Relaxed structures from a DFT study of interstitial C at the coincidence interface of Al3Sc(111) with Ti(0001)

They can include metastable forms and reference structures, such as a clean host or a free molecule. Learned potentials proposed many of the starting structures, and made any amorphous part.

A periodic cell (Al54CSc18Ti48), relaxed in r2SCAN with the first 24 atoms held:
121
Lattice="8.6688 5.0049 0 -8.6688 5.0049 0 -2.8896 1.6683 23.6332" pbc="T T T"
Ti -2.883 1.686 19.965
Ti -1.45 4.169 19.965
Ti -8.686 6.691 19.965
Ti -5.773 6.691 19.965
Ti -2.906 6.691 19.965
Ti 0.006 6.691 19.965
Ti 2.873 6.691 19.965
Ti -4.34 9.174 19.965
Ti 1.44 9.174 19.965
Ti -4.34 4.182 20.167
Ti 1.44 4.182 20.167
Ti -1.45 9.187 20.167
Al -2.848 3.321 22.355
Al -0.052 3.321 22.355
Al -10.119 5.904 22.355
Al -4.34 5.904 22.355
Al 1.44 5.904 22.355
Al -5.738 8.326 22.355
Al -2.941 8.326 22.355
Al 0.041 8.326 22.355
Al 2.838 8.326 22.355
Sc -7.229 5.851 22.47
Sc -1.45 5.851 22.47
Sc 4.329 5.851 22.47
Sc -1.45 2.517 1.144
Al 1.44 2.495 1.116
Al -8.658 5.029 1.116
Al -5.802 5.03 1.114
Al -2.877 5.029 1.115
Al -0.022 5.029 1.115
Al 2.902 5.03 1.116
Al 5.756 5.03 1.116
Sc -4.339 7.521 1.141
Al -1.45 7.5 1.116
Sc 1.439 7.521 1.144
Al 4.329 7.5 1.116
Al -1.45 0.854 3.503
Al -5.787 3.353 3.504
Al -2.89 3.353 3.504
Al -0.007 3.352 3.506
Al 2.889 3.351 3.502
Sc -7.23 5.855 3.478
Al -4.339 5.861 3.5
Sc -1.448 5.855 3.477
Al 1.44 5.859 3.503
Sc 4.33 5.858 3.48
Al -2.898 8.356 3.502
Al -0.002 8.357 3.506
Al 4.331 4.188 5.849
Al -5.78 6.693 5.846
Al -2.897 6.693 5.845
Al -2.886 1.695 5.856
Al -0.005 1.69 5.857
Al -7.228 4.19 5.859
Sc -4.338 4.197 5.874
Al -1.448 4.19 5.858
Sc 1.446 4.19 5.878
Al -0.002 6.694 5.858
Al 2.879 6.7 5.856
Sc -1.453 9.195 5.878
Sc -1.44 2.527 8.23
Al 1.445 2.531 8.22
Al -4.337 2.567 8.224
Al -8.687 5.018 8.24
Al -5.769 5.019 8.241
Al -2.904 5.019 8.241
Al 0.014 5.018 8.241
Al 2.869 5.017 8.235
Al 5.796 5.016 8.235
Sc -4.337 7.524 8.199
Al -1.45 7.536 8.221
Sc 1.435 7.532 8.23
Sc -7.223 5.87 10.527
Sc -1.448 5.87 10.527
Sc 4.333 5.902 10.473
Al -5.729 3.402 10.645
Al -2.943 3.402 10.646
Al 1.426 5.818 10.637
Al 7.239 5.818 10.638
Al 0.059 3.398 10.661
Al 2.868 3.363 10.658
Al -4.336 5.807 10.665
Al -2.873 8.367 10.658
Al -0.063 8.403 10.662
C -4.337 9.167 11.821
Ti -1.453 2.508 12.819
Ti 1.448 7.514 12.82
Ti -5.78 4.995 13.044
Ti -2.893 4.996 13.043
Ti 0.043 4.998 13.031
Ti 2.863 4.995 13.047
Ti -4.337 7.425 12.967
Ti -2.866 9.998 13.046
Ti -0.047 10.004 13.032
Ti -4.337 2.589 13.055
Ti -7.283 7.465 13.078
Ti -1.391 7.465 13.079
Ti -2.869 1.695 15.257
Ti -1.442 4.139 15.251
Ti -8.722 6.674 15.278
Ti -5.792 6.673 15.307
Ti -2.884 6.674 15.306
Ti 0.046 6.673 15.28
Ti 2.862 6.7 15.257
Ti 1.437 9.143 15.251
Ti -4.337 4.194 15.386
Ti 1.451 4.154 15.383
Ti -4.336 9.18 15.388
Ti -1.456 9.159 15.384
Ti -1.456 2.513 17.634
Ti -4.339 7.506 17.649
Ti 1.446 7.518 17.634
Ti -4.339 2.527 17.74
Ti -5.763 4.992 17.748
Ti -2.914 4.992 17.748
Ti 0.015 4.991 17.746
Ti 2.851 5.003 17.747
Ti -2.859 10.007 17.749
Ti -0.023 9.997 17.745
Ti -7.227 7.547 17.755
Ti -1.452 7.547 17.754

A periodic cell (Al54CSc18Ti48), relaxed in r2SCAN with the first 24 atoms held:
121
Lattice="8.6688 5.0049 0 -8.6688 5.0049 0 -2.8896 1.6683 23.6332" pbc="T T T"
Ti -2.883 1.686 19.965
Ti -1.45 4.169 19.965
Ti -8.686 6.691 19.965
Ti -5.773 6.691 19.965
Ti -2.906 6.691 19.965
Ti 0.006 6.691 19.965
Ti 2.873 6.691 19.965
Ti -4.34 9.174 19.965
Ti 1.44 9.174 19.965
Ti -4.34 4.182 20.167
Ti 1.44 4.182 20.167
Ti -1.45 9.187 20.167
Al -2.848 3.321 22.355
Al -0.052 3.321 22.355
Al -10.119 5.904 22.355
Al -4.34 5.904 22.355
Al 1.44 5.904 22.355
Al -5.738 8.326 22.355
Al -2.941 8.326 22.355
Al 0.041 8.326 22.355
Al 2.838 8.326 22.355
Sc -7.229 5.851 22.47
Sc -1.45 5.851 22.47
Sc 4.329 5.851 22.47
Sc -1.449 2.514 1.146
Al 1.44 2.493 1.118
Al -8.656 5.026 1.118
Al -5.802 5.027 1.117
Al -2.878 5.027 1.118
Al -0.022 5.027 1.118
Al 2.901 5.026 1.119
Al 5.757 5.027 1.117
Sc -4.34 7.519 1.147
Al -1.45 7.496 1.117
Sc 1.44 7.518 1.147
Al 4.33 7.496 1.117
Al -1.449 0.851 3.509
Al -5.786 3.347 3.509
Al -2.89 3.347 3.508
Al -0.007 3.347 3.511
Al 2.889 3.347 3.511
Sc -7.228 5.851 3.482
Al -4.339 5.855 3.509
Sc -1.449 5.851 3.482
Al 1.44 5.854 3.51
Sc 4.33 5.851 3.482
Al -2.897 8.353 3.509
Al -0.001 8.351 3.509
Al -2.886 1.685 5.86
Al -0.006 1.681 5.863
Al -7.227 4.176 5.861
Sc -4.337 4.184 5.88
Al -1.449 4.181 5.863
Sc 1.442 4.184 5.885
Al 4.333 4.181 5.863
Al -5.78 6.685 5.863
Al -2.9 6.69 5.861
Al -0.003 6.688 5.863
Al 2.885 6.689 5.863
Sc -1.447 9.189 5.881
Al -4.332 2.544 8.243
Sc -1.432 2.524 8.239
Al 1.442 2.519 8.237
Al -5.763 5 8.242
Al -2.916 5.009 8.241
Al -0.001 5.016 8.237
Al 2.886 5.016 8.236
Al 5.802 5.008 8.242
Sc -4.352 7.529 8.239
Al -1.453 7.548 8.242
Sc 1.442 7.503 8.238
Al -0.021 10.005 8.241
Sc -7.226 5.798 10.511
Sc -1.495 5.878 10.511
Sc 4.38 5.878 10.511
Al 1.441 5.882 10.648
Al -0.029 3.333 10.653
Al 2.914 3.332 10.651
Al -5.727 3.374 10.656
Al -2.943 3.384 10.656
Al -4.342 5.789 10.655
Al 7.227 5.789 10.656
Al -2.841 8.389 10.657
Al -0.058 8.38 10.657
C 1.445 4.185 11.723
Ti -1.526 2.468 12.901
Ti -4.26 7.472 12.902
Ti 1.441 7.608 12.903
Ti -4.355 2.52 13.035
Ti -8.686 5.029 13.034
Ti -5.768 5.028 13.035
Ti -2.889 4.997 13.034
Ti -1.429 7.525 13.034
Ti -2.896 10.002 13.036
Ti 0.006 5.009 13.058
Ti 2.878 5.01 13.059
Ti -7.228 7.53 13.056
Ti -2.898 1.678 15.282
Ti -7.227 4.186 15.281
Ti -1.452 4.151 15.282
Ti -8.701 6.698 15.281
Ti -5.755 6.699 15.282
Ti -2.889 6.684 15.28
Ti 0.02 6.704 15.283
Ti 2.861 6.705 15.281
Ti -4.333 9.155 15.282
Ti -4.338 4.184 15.354
Ti 1.441 4.184 15.43
Ti -1.447 9.188 15.354
Ti -1.447 2.513 17.643
Ti -4.342 7.518 17.644
Ti 1.44 7.514 17.644
Ti -4.344 2.545 17.743
Ti -5.755 5.002 17.744
Ti -2.919 4.996 17.742
Ti 0.014 5.004 17.748
Ti 2.866 5.004 17.748
Ti -7.229 7.54 17.748
Ti -1.446 7.55 17.743
Ti -2.869 10.001 17.744
Ti -0.033 10.007 17.742

A periodic cell (Al54CSc18Ti48), relaxed in r2SCAN with the first 24 atoms held:
121
Lattice="8.6688 5.0049 0 -8.6688 5.0049 0 -2.8896 1.6683 23.6332" pbc="T T T"
Ti -2.883 1.686 19.965
Ti -1.45 4.169 19.965
Ti -8.686 6.691 19.965
Ti -5.773 6.691 19.965
Ti -2.906 6.691 19.965
Ti 0.006 6.691 19.965
Ti 2.873 6.691 19.965
Ti -4.34 9.174 19.965
Ti 1.44 9.174 19.965
Ti -4.34 4.182 20.167
Ti 1.44 4.182 20.167
Ti -1.45 9.187 20.167
Al -2.848 3.321 22.355
Al -0.052 3.321 22.355
Al -10.119 5.904 22.355
Al -4.34 5.904 22.355
Al 1.44 5.904 22.355
Al -5.738 8.326 22.355
Al -2.941 8.326 22.355
Al 0.041 8.326 22.355
Al 2.838 8.326 22.355
Sc -7.229 5.851 22.47
Sc -1.45 5.851 22.47
Sc 4.329 5.851 22.47
Sc -1.451 2.517 1.141
Al 1.438 2.495 1.116
Al -8.658 5.029 1.115
Al -5.803 5.029 1.115
Al -2.878 5.03 1.116
Al -0.024 5.03 1.116
Al 2.9 5.03 1.116
Al 5.755 5.03 1.114
Sc -4.341 7.521 1.144
Al -1.451 7.5 1.116
Sc 1.438 7.521 1.144
Al 4.328 7.5 1.116
Al -1.452 0.856 3.5
Al -5.788 3.352 3.506
Al -2.893 3.351 3.502
Al -0.011 3.351 3.503
Al 2.885 3.352 3.506
Sc -7.23 5.855 3.478
Al -4.342 5.86 3.504
Sc -1.452 5.858 3.48
Al 1.437 5.859 3.504
Sc 4.326 5.855 3.478
Al -2.9 8.358 3.504
Al -0.004 8.358 3.505
Al -2.894 1.688 5.846
Al -0.011 1.688 5.846
Al -1.453 4.188 5.849
Al -7.231 4.19 5.859
Sc -4.338 4.19 5.878
Sc 1.433 4.19 5.879
Al 4.326 4.19 5.859
Al -5.785 6.695 5.858
Al -2.904 6.701 5.857
Al -0.001 6.7 5.856
Al 2.881 6.695 5.858
Sc -1.452 9.203 5.875
Al -4.34 2.532 8.22
Sc -1.452 2.52 8.2
Al 1.434 2.532 8.221
Al -8.689 5.02 8.241
Al -5.771 5.018 8.241
Al -2.916 5.017 8.235
Al 0.011 5.016 8.236
Al 2.866 5.019 8.241
Al 5.784 5.019 8.242
Sc -4.35 7.532 8.231
Sc 1.444 7.532 8.23
Al -1.453 7.572 8.225
Sc -7.234 5.871 10.527
Sc -1.453 5.902 10.473
Sc 4.329 5.871 10.528
Al -4.36 5.819 10.638
Al 1.453 5.818 10.638
Al -2.846 8.406 10.646
Al -0.06 8.406 10.646
Al -5.726 3.398 10.661
Al -2.918 3.363 10.658
Al 0.009 3.363 10.659
Al 2.819 3.399 10.663
Al 7.216 5.807 10.665
C -1.455 4.163 11.821
Ti -4.339 7.514 12.82
Ti 1.429 7.513 12.819
Ti -1.455 2.42 12.967
Ti -5.745 4.998 13.032
Ti -2.925 4.995 13.045
Ti 0.016 4.992 13.046
Ti 2.836 4.998 13.034
Ti -2.898 10 13.044
Ti -0.011 10.001 13.042
Ti -7.178 7.464 13.079
Ti 4.268 7.464 13.079
Ti -1.454 7.593 13.056
Ti -8.67 6.674 15.306
Ti -5.739 6.674 15.279
Ti -2.923 6.7 15.256
Ti 0.016 6.699 15.258
Ti 2.83 6.675 15.278
Ti 5.761 6.674 15.307
Ti -4.347 9.144 15.251
Ti 1.441 9.144 15.25
Ti -4.334 4.154 15.383
Ti -1.453 4.176 15.387
Ti 1.428 4.154 15.384
Ti -1.453 9.2 15.385
Ti -1.452 2.502 17.649
Ti -4.336 7.519 17.635
Ti 1.431 7.518 17.635
Ti -5.767 4.992 17.747
Ti -2.931 5.003 17.748
Ti 0.028 5.003 17.749
Ti 2.863 4.992 17.745
Ti -1.452 7.532 17.741
Ti -2.875 9.997 17.75
Ti -0.028 9.998 17.748
Ti -4.34 2.543 17.756
Ti -7.233 7.548 17.755

A periodic cell (Al54CSc18Ti48), relaxed in r2SCAN with the first 24 atoms held:
121
Lattice="8.6688 5.0049 0 -8.6688 5.0049 0 -2.8896 1.6683 23.6332" pbc="T T T"
Ti -2.883 1.686 19.965
Ti -1.45 4.169 19.965
Ti -8.686 6.691 19.965
Ti -5.773 6.691 19.965
Ti -2.906 6.691 19.965
Ti 0.006 6.691 19.965
Ti 2.873 6.691 19.965
Ti -4.34 9.174 19.965
Ti 1.44 9.174 19.965
Ti -4.34 4.182 20.167
Ti 1.44 4.182 20.167
Ti -1.45 9.187 20.167
Al -2.848 3.321 22.355
Al -0.052 3.321 22.355
Al -10.119 5.904 22.355
Al -4.34 5.904 22.355
Al 1.44 5.904 22.355
Al -5.738 8.326 22.355
Al -2.941 8.326 22.355
Al 0.041 8.326 22.355
Al 2.838 8.326 22.355
Sc -7.229 5.851 22.47
Sc -1.45 5.851 22.47
Sc 4.329 5.851 22.47
Sc -1.45 2.508 1.141
Al 1.442 2.486 1.114
Al -8.656 5.02 1.116
Al -5.799 5.019 1.117
Al -2.878 5.02 1.115
Al -0.021 5.021 1.113
Al 2.9 5.019 1.118
Al 5.757 5.021 1.116
Sc -4.337 7.512 1.145
Al -1.449 7.493 1.112
Sc 1.438 7.512 1.144
Al 4.328 7.491 1.113
Al -1.449 0.84 3.498
Al -2.895 3.335 3.498
Al -0.002 3.335 3.498
Al 2.891 3.334 3.508
Sc -7.218 5.838 3.476
Al -4.334 5.844 3.511
Sc -1.449 5.846 3.472
Al 1.435 5.844 3.512
Sc 4.32 5.838 3.477
Al -2.895 8.346 3.507
Al -0.002 8.346 3.507
Al 2.88 8.339 3.507
Al 0.018 1.657 5.82
Al -1.448 4.159 5.808
Al 5.755 6.661 5.82
Sc -4.335 4.161 5.891
Sc 1.439 4.161 5.891
Al 4.33 4.16 5.866
Al -5.761 6.666 5.867
Al -2.869 6.669 5.874
Al -0.028 6.67 5.873
Al 2.865 6.667 5.867
Sc -1.448 9.194 5.886
Al 1.442 9.165 5.867
Sc -1.449 2.425 8.15
Al 1.477 2.501 8.232
Al -2.918 5.003 8.247
Al 0.022 5.003 8.247
Sc -4.323 7.504 8.245
Sc 1.428 7.503 8.246
Al 4.297 7.507 8.232
Al -1.448 7.58 8.25
Al -5.755 4.985 8.28
Al 2.86 4.985 8.28
Al 5.774 4.978 8.255
Al 0 9.984 8.256
C -1.447 4.191 9.348
Sc -7.241 5.885 10.54
Sc 4.347 5.886 10.539
Al -5.721 3.409 10.647
Al 2.825 3.41 10.648
Sc -1.447 5.951 10.581
Al -2.859 3.416 10.656
Al -0.036 3.415 10.657
Al -4.357 5.81 10.686
Al 1.462 5.809 10.686
Al 7.221 5.806 10.694
Al -2.862 8.432 10.676
Al -0.035 8.432 10.676
Ti -4.358 7.538 12.843
Ti 1.46 7.537 12.842
Ti -1.449 2.501 12.932
Ti -4.321 2.558 13.046
Ti -7.244 7.564 13.047
Ti -5.786 5.025 13.074
Ti -2.905 5.02 13.056
Ti 0.009 5.021 13.055
Ti 2.89 5.026 13.073
Ti -1.448 7.572 13.093
Ti -2.891 10.008 13.071
Ti -0.005 10.011 13.071
Ti -2.89 1.7 15.291
Ti -1.448 4.178 15.287
Ti -8.678 6.705 15.291
Ti -5.766 6.72 15.268
Ti -2.931 6.709 15.273
Ti 0.032 6.708 15.275
Ti 2.867 6.722 15.268
Ti -4.33 9.157 15.284
Ti 1.434 9.158 15.283
Ti -4.331 4.19 15.381
Ti 1.434 4.19 15.381
Ti -1.448 9.215 15.398
Ti -1.45 2.514 17.641
Ti -4.34 7.519 17.641
Ti 1.44 7.519 17.641
Ti -5.759 5.006 17.749
Ti -2.919 5.004 17.749
Ti 0.021 5.004 17.749
Ti 2.861 5.007 17.747
Ti -1.45 7.551 17.75
Ti -4.342 2.549 17.75
Ti -7.227 7.555 17.75
Ti -2.87 10.009 17.754
Ti -0.028 10.01 17.753

A periodic cell (Al54CSc18Ti48), relaxed in r2SCAN with the first 24 atoms held:
121
Lattice="8.6688 5.0049 0 -8.6688 5.0049 0 -2.8896 1.6683 23.6332" pbc="T T T"
Ti -2.883 1.686 19.965
Ti -1.45 4.169 19.965
Ti -8.686 6.691 19.965
Ti -5.773 6.691 19.965
Ti -2.906 6.691 19.965
Ti 0.006 6.691 19.965
Ti 2.873 6.691 19.965
Ti -4.34 9.174 19.965
Ti 1.44 9.174 19.965
Ti -4.34 4.182 20.167
Ti 1.44 4.182 20.167
Ti -1.45 9.187 20.167
Al -2.848 3.321 22.355
Al -0.052 3.321 22.355
Al -10.119 5.904 22.355
Al -4.34 5.904 22.355
Al 1.44 5.904 22.355
Al -5.738 8.326 22.355
Al -2.941 8.326 22.355
Al 0.041 8.326 22.355
Al 2.838 8.326 22.355
Sc -7.229 5.851 22.47
Sc -1.45 5.851 22.47
Sc 4.329 5.851 22.47
Sc -1.45 2.513 1.149
Al 1.439 2.492 1.116
Al -8.657 5.026 1.117
Al -5.8 5.026 1.116
Al -2.877 5.026 1.117
Al -0.023 5.026 1.116
Al 2.901 5.025 1.116
Al 5.757 5.027 1.117
Sc -4.339 7.518 1.142
Al -1.449 7.498 1.115
Sc 1.44 7.518 1.142
Al 4.331 7.497 1.116
Al -1.449 0.854 3.512
Al -5.784 3.346 3.504
Al -2.887 3.344 3.513
Al -0.011 3.344 3.514
Al 2.886 3.346 3.504
Sc -7.228 5.85 3.478
Al -4.337 5.853 3.503
Sc -1.449 5.851 3.478
Al 1.439 5.853 3.503
Sc 4.329 5.85 3.478
Al -2.895 8.354 3.504
Al -0.002 8.354 3.503
Al -2.886 1.685 5.866
Al -0.01 1.685 5.866
Al -7.226 4.187 5.855
Sc -4.342 4.187 5.882
Al -1.448 4.175 5.866
Sc 1.447 4.186 5.882
Al 4.331 4.186 5.855
Al -5.785 6.684 5.855
Al -2.89 6.684 5.855
Al -0.006 6.684 5.855
Al 2.89 6.684 5.855
Sc -1.448 9.183 5.882
Al -4.364 2.531 8.239
Al 1.47 2.53 8.239
Al -2.916 5.035 8.238
Al 0.023 5.034 8.239
Al 5.775 4.988 8.238
Sc -4.336 7.521 8.2
Sc 1.443 7.521 8.199
Al 0 9.994 8.238
Sc -1.447 2.517 8.349
Al -5.769 5.01 8.254
Al 2.876 5.011 8.253
Al -1.447 7.538 8.255
C -1.448 2.517 10.522
Sc -1.447 5.831 10.541
Sc -7.241 5.86 10.541
Sc 4.348 5.86 10.541
Al -3.153 3.498 10.648
Al 0.258 3.498 10.648
Al -1.446 10.558 10.647
Al -5.798 3.377 10.666
Al 2.904 3.378 10.665
Al -4.371 5.851 10.664
Al 1.476 5.85 10.665
Al -2.875 8.325 10.665
Al -0.019 8.324 10.665
Ti -1.448 2.514 12.544
Ti -4.338 7.517 12.9
Ti 1.441 7.517 12.9
Ti -5.788 5.016 13.05
Ti 2.892 5.018 13.049
Ti -1.448 7.512 13.048
Ti -4.367 2.538 13.078
Ti -2.929 5.027 13.077
Ti 0.033 5.027 13.078
Ti -7.197 7.545 13.078
Ti -2.884 9.983 13.077
Ti -0.008 9.984 13.077
Ti -2.86 1.699 15.245
Ti -1.448 4.142 15.244
Ti -8.706 6.705 15.243
Ti -5.76 6.684 15.296
Ti -2.905 6.706 15.295
Ti 0.007 6.705 15.296
Ti 2.861 6.684 15.295
Ti -4.35 9.166 15.295
Ti 1.454 9.165 15.296
Ti -4.352 4.192 15.393
Ti 1.456 4.191 15.393
Ti -1.448 9.172 15.392
Ti -1.45 2.511 17.601
Ti -4.339 7.516 17.644
Ti 1.439 7.517 17.644
Ti -4.335 2.538 17.749
Ti -2.912 4.998 17.748
Ti 0.014 4.998 17.749
Ti -7.234 7.543 17.749
Ti -2.87 10.011 17.749
Ti -0.027 10.013 17.748
Ti -5.753 4.997 17.757
Ti 2.855 4.997 17.755
Ti -1.45 7.554 17.756

A slab (Al54CSc18Ti48, net moment 10.6 μB), relaxed in r2SCAN with the first 24 atoms held:
121
Lattice="8.6688 5.0049 0 -8.6688 5.0049 0 0 0 34.34" pbc="T T F"
Ti -2.883 1.686 13.433
Ti -0.016 1.686 13.433
Ti 2.897 1.686 13.433
Ti -1.449 4.169 13.433
Ti 4.33 4.169 13.433
Ti -2.906 6.691 13.433
Ti 0.007 6.691 13.433
Ti 2.873 6.691 13.433
Ti 1.44 9.174 13.433
Ti -4.339 4.182 13.634
Ti 1.44 4.182 13.634
Ti 7.22 4.182 13.634
Al -1.449 0.899 15.823
Al -2.848 3.321 15.823
Al -0.051 3.321 15.823
Al 2.932 3.321 15.823
Al 5.728 3.321 15.823
Al -4.339 5.904 15.823
Al 1.44 5.904 15.823
Al 0.042 8.326 15.823
Al 2.839 8.326 15.823
Sc 1.44 0.845 15.938
Sc -1.449 5.85 15.938
Sc 4.33 5.85 15.938
C 3.838 3.887 6.216
Ti 5.635 4.92 6.248
Ti -4.108 7.075 6.445
Ti -0.028 0.05 6.53
Ti -1.413 2.472 6.503
Ti -4.334 2.578 6.534
Ti -2.692 4.917 6.532
Ti 2.637 5.43 6.461
Ti -1.401 7.505 6.543
Ti 1.458 7.73 6.5
Ti 1.931 2.794 6.601
Ti -0.018 4.885 6.613
Ti -5.902 5.057 6.63
Ti 4.217 4.107 8.459
Ti 5.748 6.587 8.645
Ti 0.072 1.722 8.656
Ti -4.297 4.242 8.74
Ti 7.127 4.209 8.706
Ti 0.071 6.679 8.687
Ti -1.471 4.108 8.834
Ti -2.789 6.62 8.813
Ti 2.881 6.804 8.81
Ti 1.356 9.194 8.83
Ti 1.438 4.198 8.892
Ti -5.777 6.664 8.877
Ti -1.443 2.469 11.121
Ti 4.346 2.552 11.084
Ti 1.41 2.541 11.228
Ti -4.305 2.583 11.224
Ti -5.746 4.974 11.232
Ti -2.943 5.015 11.23
Ti 0.019 5.02 11.229
Ti 2.884 4.982 11.184
Ti 5.756 4.979 11.154
Ti 8.612 5.031 11.209
Ti 1.432 7.501 11.151
Ti -1.409 7.564 11.217
Al -2.877 1.691 18.222
Al -0.021 1.691 18.224
Al 2.901 1.692 18.222
Sc -4.34 4.183 18.249
Al -1.45 4.161 18.22
Al 4.329 4.161 18.221
Sc 7.219 4.183 18.25
Al -2.91 6.696 18.224
Al 0.012 6.696 18.223
Al 2.868 6.695 18.223
Al 1.439 9.166 18.221
Sc 1.44 4.183 18.25
Al -0.01 0.013 20.619
Al -4.341 2.523 20.618
Sc -1.451 2.518 20.589
Al 1.438 2.522 20.618
Sc 4.328 2.517 20.589
Al -5.783 5.019 20.619
Al -2.9 5.018 20.619
Al -0.004 5.019 20.619
Al 2.88 5.018 20.619
Al 5.775 5.019 20.619
Al -1.451 7.528 20.618
Sc 1.439 7.523 20.589
Al -1.453 0.852 22.98
Sc 1.436 0.853 22.981
Al -5.787 3.355 22.979
Al -2.897 3.355 22.979
Al -0.008 3.355 22.979
Al 2.882 3.355 22.979
Al 5.771 3.355 22.978
Al -4.343 5.857 22.98
Sc -1.453 5.858 22.981
Al 1.437 5.857 22.98
Sc 4.326 5.858 22.981
Al -0.007 8.36 22.979
Sc -4.346 4.193 25.322
Sc 1.434 4.193 25.322
Sc 7.213 4.193 25.322
Al 0.014 1.676 25.378
Al 2.854 1.675 25.378
Al -7.235 4.223 25.375
Al -1.455 4.223 25.375
Al 4.324 4.223 25.375
Al -2.876 6.681 25.378
Al -0.035 6.68 25.379
Al 2.903 6.681 25.378
Al 5.744 6.68 25.379
Sc -1.457 2.53 27.662
Sc 4.322 2.53 27.662
Sc 1.433 7.535 27.662
Al 0.015 0.042 27.834
Al 1.433 2.498 27.835
Al -5.819 5.047 27.829
Al -2.874 5.047 27.834
Al -0.04 5.047 27.829
Al 2.905 5.047 27.834
Al 5.739 5.047 27.829
Al -1.457 7.503 27.835
Al 4.322 7.503 27.835

A slab (Al54CSc18Ti48, net moment 10 μB), relaxed in r2SCAN with the first 24 atoms held:
121
Lattice="8.6688 5.0049 0 -8.6688 5.0049 0 0 0 34.34" pbc="T T F"
Ti -2.883 1.686 13.433
Ti -0.016 1.686 13.433
Ti 2.897 1.686 13.433
Ti -1.449 4.169 13.433
Ti 4.33 4.169 13.433
Ti -2.906 6.691 13.433
Ti 0.007 6.691 13.433
Ti 2.873 6.691 13.433
Ti 1.44 9.174 13.433
Ti -4.339 4.182 13.634
Ti 1.44 4.182 13.634
Ti 7.22 4.182 13.634
Al -1.449 0.899 15.823
Al -2.848 3.321 15.823
Al -0.051 3.321 15.823
Al 2.932 3.321 15.823
Al 5.728 3.321 15.823
Al -4.339 5.904 15.823
Al 1.44 5.904 15.823
Al 0.042 8.326 15.823
Al 2.839 8.326 15.823
Sc 1.44 0.845 15.938
Sc -1.449 5.85 15.938
Sc 4.33 5.85 15.938
C 0.029 3.366 5.373
Ti -1.442 2.515 6.323
Ti 1.445 2.516 6.41
Ti 0.001 5.015 6.414
Ti 4.345 2.52 6.533
Ti -2.916 5.021 6.535
Ti 2.885 5.013 6.51
Ti -1.464 7.522 6.55
Ti 1.456 7.524 6.532
Ti -0.007 9.995 6.536
Ti -4.337 2.524 6.556
Ti -5.785 4.998 6.553
Ti 5.785 5.01 6.557
Ti -2.862 1.697 8.725
Ti -0.012 1.673 8.699
Ti 2.877 1.681 8.733
Ti -7.232 4.18 8.75
Ti -1.458 4.175 8.702
Ti 4.325 4.193 8.735
Ti -2.894 6.679 8.748
Ti -0.006 6.677 8.733
Ti 2.895 6.672 8.734
Ti -4.344 4.189 8.787
Ti 1.456 4.19 8.764
Ti 7.223 4.172 8.786
Ti -1.442 2.515 11.101
Ti 4.326 2.513 11.137
Ti 1.44 7.512 11.137
Ti -4.337 2.545 11.222
Ti 1.434 2.542 11.194
Ti -5.748 4.998 11.224
Ti -2.919 4.99 11.218
Ti 0.019 4.992 11.194
Ti 2.85 4.993 11.216
Ti 5.805 4.998 11.223
Ti 8.632 5.003 11.218
Ti -1.445 7.555 11.223
Al -2.878 1.691 18.222
Al -0.021 1.69 18.224
Al 2.902 1.691 18.222
Sc -4.339 4.183 18.25
Al -1.45 4.161 18.221
Sc 1.44 4.183 18.25
Al 4.329 4.161 18.221
Sc 7.219 4.183 18.25
Al -2.911 6.695 18.223
Al 0.012 6.696 18.222
Al 2.868 6.695 18.223
Al 1.44 9.166 18.221
Al -0.01 0.013 20.619
Al -4.341 2.522 20.618
Sc -1.451 2.518 20.588
Al 1.438 2.522 20.618
Sc 4.328 2.518 20.588
Al -5.783 5.019 20.619
Al -2.9 5.018 20.619
Al -0.004 5.019 20.619
Al 2.88 5.018 20.619
Al 5.775 5.019 20.619
Al -1.451 7.527 20.618
Sc 1.438 7.523 20.588
Al -1.453 0.852 22.98
Sc 1.436 0.853 22.981
Al -5.787 3.355 22.978
Al -2.897 3.355 22.979
Al -0.008 3.355 22.978
Al 2.882 3.355 22.979
Al 5.772 3.355 22.978
Al -4.343 5.857 22.98
Sc -1.453 5.858 22.981
Al 1.437 5.857 22.98
Sc 4.326 5.858 22.981
Al -0.007 8.36 22.979
Sc -4.345 4.193 25.322
Sc 1.434 4.193 25.322
Sc 7.213 4.192 25.322
Al 0.014 1.676 25.378
Al 2.854 1.675 25.378
Al -7.234 4.223 25.375
Al -1.455 4.223 25.375
Al 4.324 4.223 25.375
Al -2.876 6.681 25.378
Al -0.035 6.679 25.378
Al 2.903 6.681 25.378
Al 5.744 6.679 25.378
Sc -1.457 2.53 27.661
Sc 4.322 2.53 27.661
Sc 1.433 7.535 27.661
Al 0.015 0.042 27.834
Al 1.433 2.498 27.835
Al -5.819 5.047 27.829
Al -2.874 5.047 27.834
Al -0.04 5.047 27.829
Al 2.905 5.047 27.834
Al 5.739 5.047 27.829
Al -1.457 7.503 27.835
Al 4.322 7.503 27.835
